Relaxed structures: amorphous Hf89Al11 oxynitride with 43% N

A learned potential made each cell by melting and quenching, and DFT then relaxed it at 0 K.

A cell of the glass, with its volume free (Al4Hf34N26O35), relaxed in r2SCAN+rVV10:
99
Lattice="10.7058 0 0 0 10.7058 0 0 0 10.7058" pbc="T T T"
Hf 7.744 10.202 0.122
O 9.67 3.287 0.164
Hf 5.541 6.697 0.242
Hf 5.6 2.119 0.573
O 1.046 0.915 0.786
N 10.143 5.8 0.845
Hf 4.39 9.814 0.764
Al 10.156 1.64 0.863
N 0 8.485 0.941
N 7.313 6.078 1.005
N 3.928 1.025 1.279
Hf 2.514 4.847 1.261
O 7.952 8.634 1.283
O 4.18 3.491 1.53
O 6.952 0.824 1.594
Hf 8.662 4.664 1.701
O 4.285 5.948 1.817
N 2.591 9.029 1.812
O 6.778 3.33 1.909
O 5.343 8.229 1.894
Hf 0.672 10.136 2.337
N 9.699 0.996 2.536
Hf 0.006 7.014 2.499
N 1.495 3.505 2.743
N 1.867 6.241 2.703
Hf 3.125 2.116 2.876
Hf 7.19 7.485 2.884
Hf 5.36 4.461 3.049
Hf 3.568 7.579 3.026
Hf 7.704 1.839 3.26
N 8.868 6.26 3.271
N 9.009 3.519 3.437
N 1.664 0.764 3.686
O 0.008 8.76 3.717
Hf 0.031 2.304 3.862
N 6.044 6.114 4.129
O 4.449 1.188 4.158
N 3.814 3.878 4.254
O 4.291 9.132 4.347
Hf 1.932 4.968 4.359
N 7.612 8.798 4.368
O 6.497 3.34 4.456
O 6.969 0.656 4.84
Hf 7.923 5.025 4.833
N 3.164 6.63 4.953
Hf 2.992 10.669 5.036
O 0.509 6.237 5.155
Hf 9.413 8.378 5.279
Hf 6.028 9.457 5.379
O 9.536 1.607 5.473
Hf 4.706 2.562 5.676
O 0.845 3.366 5.668
N 8.558 6.686 6.029
Hf 4.851 6.061 6.084
O 9.044 4.163 6.223
O 1.806 9.472 6.192
N 2.996 1.551 6.372
Hf 1.98 7.418 6.472
Hf 7.867 0.809 6.64
O 5.991 7.764 6.638
O 9.308 9.903 6.712
Al 9.947 2.789 6.75
Hf 10.245 5.653 6.956
O 10.634 7.801 7.022
O 4.239 10.04 7.033
O 6.179 2.158 7.07
N 6.49 5.057 7.093
N 3.931 4.177 7.234
O 6.744 10.021 7.273
Hf 2.035 3.178 7.421
N 3.723 7.304 7.618
N 1.497 5.618 7.721
Hf 7.48 6.633 7.729
O 8.845 1.995 7.932
Hf 2.375 10.574 7.929
O 10.675 3.712 8.111
Al 10.074 9.096 8.117
Hf 5.665 3.639 8.401
Hf 5.218 8.964 8.437
N 1.547 1.553 8.582
O 0.961 9.301 8.844
Hf 3.187 5.805 8.858
N 9.281 6.123 8.859
O 6.615 7.556 9.38
O 8.879 9.017 9.41
O 4.445 2.356 9.601
Al 8.67 2.477 9.582
Hf 0.306 4.998 9.792
O 4.963 5.151 9.799
O 3.118 10.271 9.808
O 7.016 2.934 9.856
N 5.899 10.278 10.08
N 1.991 3.783 10.229
O 4.129 8.046 10.175
Hf 2.552 1.788 10.323
O 9.076 0.941 10.353
N 1.912 6.395 10.422
Hf 8.91 7.279 10.642
Hf 1.767 8.432 10.587

A cell of the glass, with its volume free (Al4Hf34N26O35), relaxed in r2SCAN+rVV10:
99
Lattice="10.7779 0 0 0 10.7779 0 0 0 10.7779" pbc="T T T"
N 4.414 4.45 0.009
O 1.455 8.241 0.114
O 0.184 10.521 0.117
O 1.892 2.348 0.197
N 1.827 5.427 0.335
N 8.557 9.298 0.379
Hf 4.572 0.656 0.812
N 10.04 6.768 0.832
N 5.239 9.552 0.807
O 7.13 6.944 1.079
O 4.123 7.349 1.067
Hf 6.052 3.712 1.197
Hf 10.674 8.825 1.27
O 0.008 3.517 1.588
N 8.046 4.364 1.731
Hf 3.546 5.565 1.703
Al 1.455 2.322 1.935
Hf 0.431 5.447 1.911
O 8.279 1.133 2.028
Al 8.148 10.134 1.966
N 5.667 1.934 2.093
O 3.021 1.32 2.205
Hf 9.22 2.738 2.584
Hf 5.277 8.458 2.578
O 2.211 3.778 2.782
N 4.954 4.487 2.806
Hf 8.104 6.163 2.765
O 0.251 1.418 2.936
O 1.3 9.012 2.878
O 9.575 9.598 2.924
O 1.951 6.23 3.095
N 6.746 9.946 3.22
Hf 4.046 2.659 3.35
N 9.997 5.847 3.652
O 4.216 6.981 3.712
O 6.732 7.467 3.702
Hf 6.835 1.176 3.766
O 3.935 9.422 3.75
Hf 0.291 10.474 4.061
O 7.3 5.174 4.331
Hf 2.432 7.928 4.281
N 8.369 2.592 4.458
Hf 1.886 4.563 4.74
N 5.134 1.578 4.809
O 2.015 0.083 5.045
Hf 5.582 6.002 4.97
N 2.856 2.821 5.216
Hf 7.114 9.073 5.181
O 0.553 8.701 5.34
Hf 10.263 6.795 5.391
Hf 3.998 10.734 5.368
O 7.806 0.192 5.49
O 3.752 5.168 5.588
O 10.506 0.828 5.705
O 8.802 8.183 5.694
N 1.463 6.39 5.8
Al 8.912 1.488 5.905
Hf 7.953 4.139 5.925
O 0.499 3.659 5.966
N 6.323 7.419 6.295
O 3.246 8.404 6.288
Hf 1.547 1.717 6.408
O 5.453 9.859 6.471
Hf 4.561 2.922 6.589
N 6.14 4.39 6.728
O 9.214 5.581 6.7
N 3.396 0.953 7.188
N 8.776 2.732 7.293
Hf 2.873 5.913 7.342
Al 4.929 8.201 7.251
Hf 1.146 8.705 7.332
O 5.981 1.706 7.57
Hf 8.151 7.43 7.652
Hf 10.502 3.855 7.873
O 4.578 6.575 8.043
N 3.726 4.048 8.125
O 0.631 10.422 8.163
N 10.282 7.876 8.278
Hf 4.833 0.178 8.448
N 1.072 2.446 8.408
O 1.349 5.17 8.473
N 7.715 9.197 8.513
O 2.252 7.593 8.65
Hf 7.429 2.154 8.901
Hf 5.546 4.977 8.851
N 4.951 8.912 8.959
N 7.114 6.566 9.226
Hf 9.409 9.931 9.348
O 8.914 1.039 9.483
O 9.869 5.043 9.459
Hf 1.406 0.804 9.695
Hf 2.523 3.929 9.848
Hf 0.598 6.646 9.788
N 7.072 3.876 9.928
O 5.777 1.178 10.028
N 3.242 10.748 10.032
Hf 6.754 8.449 10.248
Hf 3.475 8.684 10.366
Hf 8.276 5.491 10.573

A cell of the glass, with its volume free (Al5Hf34N27O35), relaxed in r2SCAN+rVV10:
101
Lattice="10.8344 0 0 0 10.8344 0 0 0 10.8344" pbc="T T T"
N 6.156 3.174 0.029
Hf 3.383 5.933 0.078
N 10.475 6.106 0.204
Hf 10.099 4.097 0.338
N 5.29 6.04 0.604
N 7.934 7.77 0.579
O 3.016 3.955 0.708
O 8.093 4.962 0.899
N 5.723 9.413 0.869
Hf 0.93 10.269 0.943
Hf 7.392 1.884 1.074
Al 9.061 6.546 1.309
O 1.039 1.524 1.537
O 9.228 2.499 1.543
Hf 8.227 9.702 1.475
Hf 5.881 4.425 1.801
Hf 5.997 7.611 1.783
O 1.207 8.473 1.789
Hf 4.902 0.183 1.903
O 2.493 6.211 2.051
O 2.87 10.583 2.108
O 5 2.235 2.162
O 0.33 4.252 2.219
N 10.118 10.348 2.349
N 7.025 0.443 2.413
Hf 2.353 4.255 2.71
Al 2.632 7.898 2.695
Hf 10.402 1.51 2.965
N 9.696 6.975 3.001
O 4.348 4.533 3.127
O 4.32 7.714 3.141
O 6.936 3.258 3.239
N 6.54 6.048 3.15
N 7.435 8.826 3.27
Hf 10.736 8.707 3.605
O 2.871 2.448 3.874
Hf 10.53 5.291 3.997
Hf 2.653 0.095 4.091
O 1.985 8.953 4.106
N 4.758 0.196 4.211
Hf 5.014 2.582 4.208
Hf 7.872 7.056 4.326
Hf 7.067 10.622 4.339
O 10.26 3.157 4.415
O 8.792 1.127 4.546
Hf 4.885 6.042 4.517
N 0.806 0.914 4.591
N 1.681 4.811 4.584
Hf 8.177 3.226 4.798
N 8.742 5.218 4.976
O 0.35 7.031 5.276
N 9.835 9.464 5.279
Hf 1.528 2.783 5.538
N 5.189 4.244 5.524
O 6.221 6.994 5.648
N 6.394 1.642 5.661
Hf 10.17 0.495 6.044
O 6.317 9.645 6.092
O 3.049 1.243 6.21
Hf 1.617 5.79 6.433
O 3.67 6.466 6.445
O 8.59 7.416 6.397
Hf 4.841 0.127 6.521
O 8.044 3.609 6.743
Hf 10.441 8.248 6.805
O 2.574 3.959 6.938
N 0.532 1.94 7.243
N 10.82 4.833 7.173
Hf 8.858 5.416 7.172
Hf 4.386 4.57 7.323
Hf 6.735 8.012 7.323
Hf 7.094 2.022 7.516
O 3.201 9.86 7.499
O 8.75 0.886 7.558
O 1.39 7.499 7.731
O 0.167 10.119 7.675
Hf 1.992 0.638 8.032
N 5.635 0.797 8.325
Al 10.658 3.364 8.315
Hf 3.342 7.836 8.346
O 5.794 3.518 8.42
N 7.285 6.308 8.545
O 9.812 7.301 8.607
O 5.232 8.582 8.603
N 7.839 9.168 8.713
O 3.822 5.814 8.908
O 3.295 2.187 9.053
N 8.935 3.837 9.175
Hf 9.24 10.495 9.195
Al 5.043 2.156 9.606
Al 8.286 7.568 9.601
Hf 7.21 4.647 9.812
Hf 6.075 10.12 9.82
N 0.666 3.296 9.937
O 1.661 0.374 10.024
Hf 0.489 7.582 10.009
N 2.577 7.751 10.214
N 10.384 9.367 10.497
N 7.896 0.329 10.609
Hf 2.116 2.313 10.728
O 4.853 0.796 10.78

A cell of the glass, with its volume free (Al4Hf34N26O35), relaxed in r2SCAN+rVV10:
99
Lattice="10.8041 0 0 0 10.8041 0 0 0 10.8041" pbc="T T T"
N 7.939 3.85 0.324
Hf 8.731 1.437 0.385
O 5.801 9.355 0.547
O 10.125 5.254 0.585
N 8.065 7.163 0.622
O 4.178 6.855 0.689
O 2.035 5.03 0.942
Hf 3.099 1.487 1.018
Hf 6.021 3.629 1.137
O 4.045 3.329 1.184
N 1.424 7.715 1.224
Hf 0.456 3.55 1.308
O 8.163 10.491 1.283
Al 8.311 5.411 1.356
O 6.894 1.761 1.454
Hf 5.938 7.499 1.554
O 6.396 5.53 1.685
O 10.603 9.816 1.67
Hf 8.845 8.655 1.798
N 9.734 2.188 2.142
O 4.487 0.713 2.253
Hf 2.961 6.403 2.334
N 1.716 2.236 2.403
Hf 6.377 10.7 2.467
O 7.116 8.729 2.849
O 2.044 10.421 2.809
Hf 0.254 0.808 3.009
O 8.628 4.932 3.085
O 4.665 7.504 3.12
Hf 0.926 8.654 3.115
O 0.527 4.721 3.248
O 6.248 3.435 3.309
Hf 8.071 2.6 3.439
N 9.852 7.683 3.362
N 3.472 4.91 3.69
O 7.526 0.754 3.878
O 2.272 7.461 3.935
Hf 3.455 0.47 4.034
Hf 1.993 3.488 4.126
Hf 9.923 5.854 4.217
N 10.58 10.057 4.382
N 5.08 10.232 4.438
Hf 4.939 4.109 4.706
N 0.616 1.707 4.834
N 3.688 2.365 4.783
Hf 4.141 8.352 4.942
O 8.55 3.081 5.324
Hf 9.102 9.046 5.301
N 2.543 9.641 5.703
O 6.369 5.405 5.768
O 8.996 7.103 5.814
Hf 0.768 -0.001 6.121
N 1.55 3.803 6.148
Hf 10.513 2.871 6.197
O 9.893 4.949 6.221
N 5.94 8.446 6.159
Hf 6.074 10.556 6.345
O 8.058 10.427 6.454
O 4.209 4.428 6.647
Hf 7.949 4.666 6.675
O 1.063 6.726 6.67
N 3.627 7.129 6.711
Hf 3.42 2.428 6.865
N 5.393 1.841 7.001
N 10.407 9.189 6.994
Hf 5.6 6.843 7.177
Hf 2.48 5.291 7.266
Hf 2.057 8.358 7.373
N 10.422 1.316 7.517
Hf 10.114 6.94 7.64
N 2.316 0.757 7.716
O 7.873 3.339 8.153
N 8.229 6.013 8.338
Hf 9.163 10.502 8.341
N 5.632 10.485 8.418
O 2.668 3.473 8.458
O 0.02 5.294 8.828
Hf 6.116 2.041 8.856
Hf 3.662 10.767 9.016
O 3.187 8.761 9.113
N 5.775 7.46 9.238
N 0.458 7.984 9.224
O 8.018 8.916 9.197
Hf 0.863 1.447 9.291
N 2.788 5.991 9.302
O 7.806 1.016 9.386
Hf 9.081 4.305 9.551
Al 7.614 7.185 9.606
Al 6.281 9.301 9.606
O 5.397 3.869 9.831
Al 3.998 7.294 9.786
N 10.291 0.066 10.024
O 4.44 1.531 10.067
O 10.221 2.734 10.217
Hf 3.371 4.148 10.191
Hf 0.943 6.326 10.434
N 2.185 0.135 10.523
O 1.813 2.781 10.662
Hf 0.873 9.401 10.734

A cell of the glass, with its volume free (Al4Hf34N26O35), relaxed in r2SCAN+rVV10:
99
Lattice="10.7746 0 0 0 10.7746 0 0 0 10.7746" pbc="T T T"
Hf 5.868 3.772 0.371
N 1.147 4.803 0.529
O 8.284 8.01 0.452
Hf 2.662 3.363 0.592
O 9.832 2.496 0.699
O 8.856 5.138 0.7
N 5.388 5.788 0.874
Hf 0.392 0.757 1.239
O 4.426 2.605 1.282
O 5.511 8.861 1.294
N 9.315 10.391 1.313
Hf 7.684 0.975 1.376
N 1.991 9.897 1.452
Hf 4.105 10.361 1.671
Hf 10.687 4.022 1.896
O 5.824 0.717 2.119
O 1.289 2.548 2.232
Al 7.857 5.312 2.17
O 6.889 3.826 2.261
Hf 5.122 7.145 2.305
Hf 8.854 8.475 2.31
O 2.944 6.919 2.363
N 7.392 6.94 2.888
N 10.679 7.84 2.877
Al 4.841 2.141 2.976
O 8.484 1.64 3.137
Hf 1.834 8.588 3.103
O 3.513 0.96 3.242
O 4.032 9 3.214
O 9.161 4.715 3.286
O 0.247 0.576 3.414
O 3.714 3.729 3.466
O 0.931 4.933 3.516
O 8.172 9.536 3.8
Hf 2.802 5.588 3.885
N 4.942 6.208 4.188
Hf 7.964 3.268 4.281
Hf 9.245 0.219 4.377
Hf 1.895 1.215 4.428
N 5.954 2.382 4.437
Hf 10.651 6.469 4.394
Hf 6.807 6.754 4.846
N 2.035 9.917 4.825
Hf 5.024 4.173 5.015
N 1.779 7.147 5.039
Hf 4.256 9.318 5.229
N 7.021 4.735 5.395
O 9.552 2.698 5.527
N 6.085 8.521 5.628
O 7.788 0.744 5.719
O 9.935 8.031 5.681
O 3.161 4.912 5.841
O 10.048 5.373 6.018
O 4.347 0.34 6.066
N 1.741 2.417 6.186
O 10.36 10.724 6.193
Hf 6.004 1.472 6.345
Hf 0.887 9.135 6.323
Hf 0.324 3.744 6.777
N 5.099 3.245 6.885
O 7.437 6.523 7.138
Hf 2.669 6.567 7.076
N 3.748 8.534 7.1
Hf 9.09 1.42 7.177
Hf 9.543 6.872 7.347
Hf 5.701 7.733 7.474
Hf 6.634 4.491 7.55
N 4.759 5.916 7.692
O 0.773 7.489 7.667
Hf 3.305 3.559 7.765
N 7.51 2.533 7.88
N 1.658 4.902 7.99
O 1.789 10.127 8.006
O 5.853 0.268 8.178
Hf 3.865 10.518 8.165
O 3.125 1.616 8.416
N 10.378 2.589 8.381
O 8.701 0.188 8.715
O 8.708 8.121 8.704
Hf 1.126 1.206 8.786
N 9.625 5.464 8.946
Al 7.123 0.988 9.219
O 6.026 7.743 9.513
N 6.945 4.787 9.567
N 2.714 7.135 9.634
Hf 0.899 6.057 9.708
Hf 8.892 3.507 9.784
N 3.937 4.038 9.837
Hf 4.424 6.073 9.803
Hf 8.052 6.502 9.947
Hf 9.321 9.53 10.104
N 0.35 10.583 10.072
N 4 9.971 10.179
Hf 1.852 9.076 10.266
O 0.16 7.924 10.375
Al 5.745 9.25 10.396
O 7.081 10.39 10.483
O 1.715 1.859 10.583
N 7.272 2.256 10.591

A cell of the glass, with its volume free (Al4Hf33N26O33), relaxed in r2SCAN+rVV10:
96
Lattice="10.7274 0 0 0 10.7274 0 0 0 10.7274" pbc="T T T"
Al 1.68 8.507 0.019
O 2.234 4.138 0.071
Hf 6.627 6.958 0.066
N 0.112 9.531 0.138
N 8.808 1.784 0.272
Hf 4.788 9.881 0.418
O 6.236 0.541 0.493
Hf 3.316 2.529 0.471
O 5.166 5.721 0.662
N 7.83 4.682 1.063
O 8.432 10.052 1.132
O 10.694 6.913 1.162
N 8.264 7.402 1.277
N 3.627 0.667 1.541
Hf 5.94 4.037 1.499
Hf 3.779 6.953 1.54
N 5.438 8.273 1.535
O 10.375 3.931 1.795
N 2.533 8.583 1.795
Hf 9.864 8.817 1.833
Hf 7.841 1.075 1.908
Hf 9.223 5.727 2.328
O 3.955 3.204 2.368
O 6.566 2.481 2.735
Hf 2.157 10.485 2.73
Hf 6.94 8.28 2.891
N 2.876 5.993 3.018
Hf 4.83 1.348 3.178
N 0.508 9.305 3.238
O 9.292 1.389 3.277
O 6.439 10.703 3.257
O 5.727 4.898 3.388
Hf 1.53 7.458 3.5
Hf 10.567 2.943 3.572
O 7.724 6.542 3.841
O 10.372 6.672 3.825
O 9.005 4.237 3.944
N 8.624 9.133 3.88
N 1.006 1.187 3.961
Hf 3.747 4.499 4.066
N 3.447 0.077 4.285
N 5.578 8.431 4.49
Hf 10.197 10.468 4.598
Hf 7.202 4.432 4.723
N 1.734 3.76 4.78
N 4.382 2.511 4.948
N 2.434 7.958 5.24
Hf 7.184 10.149 5.151
Hf 2.47 1.741 5.295
Hf 9.126 7.351 5.39
Hf 3.959 9.258 5.589
N 4.724 5.283 5.791
N 8.731 0.454 5.863
Hf 5.949 7.015 5.879
O 10.501 8.889 6.008
O 7.159 2.869 6.059
O 5.654 0.282 6.228
O 10.123 3.066 6.205
Al 5.554 2.074 6.291
N 7.693 5.755 6.278
Hf 0.711 4.487 6.385
O 7.652 8.504 6.431
O 10.623 6.348 6.511
Hf 1.304 7.863 6.956
N 5.149 8.329 7.144
O 2.28 1.043 7.193
Hf 8.778 1.846 7.256
Hf 3.922 4.646 7.503
O 2.771 9.272 7.551
O 5.197 2.899 7.831
N 2.633 6.298 7.763
N 1.786 3.79 7.979
Hf 7.095 4.996 8.101
Hf 6.854 9.341 8.239
Al 1.345 2.043 8.406
Al 3.077 0.027 8.648
N 7.686 0.529 8.553
O 10.406 1.403 8.579
O 5.222 5.767 8.561
Hf 3.989 7.747 8.684
O 7.96 3.307 8.836
O 4.829 0.275 8.994
O 0.733 7.589 9.136
O 8.637 8.891 9.204
N 7.916 6.301 9.276
Hf 6.202 1.703 9.48
Hf 1.586 5.451 9.511
O 2.362 1.371 9.687
O 10.339 5.168 9.718
N 5.722 8.474 9.716
O 3.064 9.405 9.936
Hf 9.343 0.02 9.993
Hf 9.622 7.239 9.997
O 2.789 6.918 10.453
N 5.142 3.025 10.628
Hf 9.143 3.714 10.65
